Relaxed point defects in NiAu3Pb4Y4 (P-43m)

Each is one defect in a periodic cell, named by the atoms that it adds and removes. Nearby atoms may have rearranged, and its site needn't be the most stable one. Unless it was free, the lattice is the bulk crystal's, which may come from another functional.

One Pb vacancy (Au12Ni4Pb15Y16), relaxed in r2SCAN:
47
Lattice="6.7194 -6.7194 -6.7194 6.7194 6.7194 -6.7194 6.7194 6.7194 6.7194" pbc="T T T"
Au 10.084 -0.001 -10.069
Y 8.375 1.651 -8.364
Pb 11.84 1.583 -8.333
Ni 6.724 0.009 -6.715
Au 10.089 3.365 -6.72
Y 5.085 -5.086 -5.086
Y 8.37 -1.617 -5.069
Pb 8.333 1.633 -5.106
Y 5.074 1.651 -5.063
Y 11.794 1.656 -5.069
Pb 5.102 5.102 -5.081
Y 8.352 5.085 -5.086
Pb 11.826 5.121 -5.137
Y 15.09 5.074 -5.063
Au 6.726 -3.371 -3.371
Au 3.369 -0.001 -3.354
Au 10.078 0.018 -3.36
Au 6.719 3.365 -3.35
Au 13.438 3.369 -3.354
Au 10.068 6.726 -3.371
Y 5.103 -1.676 -1.676
Y 11.762 5.103 -1.676
Pb 1.638 -1.618 -1.618
Pb 8.355 -1.612 -1.612
Y 1.633 1.633 -1.634
Pb 5.106 1.583 -1.599
Pb 11.821 1.638 -1.618
Y 8.37 1.656 -1.645
Y 5.043 5.043 -1.617
Pb 8.302 5.121 -1.613
Pb 15.021 5.106 -1.599
Y 8.37 8.37 -1.617
Pb 11.827 8.355 -1.612
Ni 6.729 0.005 0.005
Au 3.348 3.348 0.007
Au 10.084 3.369 -0.001
Ni 6.724 6.724 0.009
Au 10.078 10.078 0.018
Pb 8.352 1.613 1.613
Pb 5.108 5.108 1.636
Pb 11.84 5.106 1.583
Pb 8.333 8.333 1.633
Y 5.103 1.651 1.651
Y 8.375 5.074 1.651
Au 6.737 3.359 3.359
Y 5.066 5.066 5.066
Ni 6.592 6.592 6.592
